Relaxed surfaces of ZnMg3Te4 (I-42m)

Miller indices refer to the conventional cell with roughly a = 6.4 Å, c = 12.7 Å. A slab's termination, or an adsorbate's site, needn't be the most stable one. Unless it was free, the lattice is the bulk crystal's, which may come from another functional.

A (110) slab (15 Mg, 20 Te and 5 Zn atoms), relaxed in r2SCAN+rVV10 with the first 16 atoms held:
40
Lattice="7.7742 0 0 -2.5784 7.3342 0 0 0 34.627" pbc="T T F"
Te 3.853 2.778 13.817
Mg 3.887 0 13.901
Mg -1.289 3.667 13.901
Te -1.324 6.445 13.985
Zn 0 0 16.148
Te -0.004 2.654 16.148
Mg 2.598 3.667 16.148
Te 2.691 6.458 16.148
Te -1.324 6.445 18.312
Mg 3.887 0 18.395
Mg -1.289 3.667 18.395
Te 3.853 2.778 18.479
Mg 0 0 20.642
Te 0.093 2.791 20.642
Zn 2.598 3.667 20.642
Te 2.594 6.321 20.642
Te -0.109 2.72 6.956
Te 2.594 6.535 6.956
Zn 7.382 0.278 7.731
Mg 2.254 3.911 7.669
Mg -1.275 3.649 9.286
Mg 1.33 7.326 9.286
Te -1.318 6.441 9.359
Te 3.875 2.762 9.551
Te 0.068 2.81 11.617
Te 2.568 6.338 11.617
Mg 7.761 0.009 11.68
Zn 2.58 3.68 11.685
Te 3.826 2.797 22.835
Mg 3.87 0.009 22.864
Mg 6.471 3.68 22.864
Te -1.35 6.464 23.003
Te -0.018 2.663 25.118
Te 2.677 6.468 25.118
Mg 2.588 3.674 25.223
Zn -2.563 7.323 25.243
Mg 3.51 0.29 26.883
Mg 6.086 3.927 26.883
Te -1.492 6.565 27.506
Te 3.706 2.882 27.623

A (102) slab (24 Mg, 32 Te and 8 Zn atoms), relaxed in r2SCAN+rVV10 with the first 18 atoms held:
64
Lattice="6.3556 0 0 0 17.9594 0 0 0 30.1865" pbc="T T F"
Te 1.53 13.458 11.802
Te 4.708 6.734 13.895
Te 4.708 2.229 14.047
Mg 0 4.481 13.971
Mg 0 8.971 13.971
Te 4.826 11.292 13.963
Zn 0 13.461 13.971
Te 4.826 15.63 13.978
Mg 0 17.951 13.971
Te 1.53 13.465 16.14
Te 1.648 0.063 16.208
Zn 3.178 2.232 16.216
Te 1.648 4.401 16.223
Mg 3.178 6.722 16.216
Mg 3.178 11.212 16.216
Mg 3.178 15.702 16.216
Te 1.53 8.959 16.292
Te 4.708 2.236 18.385
Te 1.444 4.508 6.975
Te 1.484 9.091 7.028
Te 1.511 13.373 7.067
Te 1.314 17.931 7.083
Mg 2.713 2.221 7.73
Mg 2.74 6.776 7.723
Mg 2.742 15.706 7.743
Zn 2.689 11.218 7.824
Mg 0.029 4.486 9.348
Mg 0.016 8.992 9.378
Mg 0.028 13.471 9.401
Zn 0.038 17.952 9.369
Te 4.831 2.163 9.492
Te 4.707 11.238 9.455
Te 4.829 15.789 9.512
Te 4.739 6.73 9.588
Te 1.508 0.014 11.617
Mg 3.177 2.248 11.739
Te 1.616 4.558 11.68
Zn 3.165 6.72 11.74
Te 1.622 8.889 11.703
Mg 3.161 11.206 11.759
Mg 3.166 15.722 11.756
Mg 6.339 4.488 18.427
Zn 6.342 8.973 18.446
Mg 6.355 13.445 18.447
Mg 6.344 17.931 18.43
Te 4.799 6.805 18.484
Te 4.794 11.135 18.506
Te 4.686 15.679 18.569
Te 1.561 8.964 20.598
Te 1.53 4.455 20.732
Te 1.653 13.53 20.695
Te 1.652 17.863 20.675
Mg 3.206 2.222 20.785
Mg 3.194 6.701 20.809
Mg 3.207 11.208 20.839
Zn 3.216 15.7 20.818
Zn 5.867 4.476 22.363
Mg 5.919 17.947 22.444
Mg 5.918 8.918 22.464
Mg 5.891 13.472 22.456
Te 4.689 2.32 23.12
Te 4.492 15.721 23.104
Te 4.661 6.602 23.158
Te 4.622 11.185 23.212
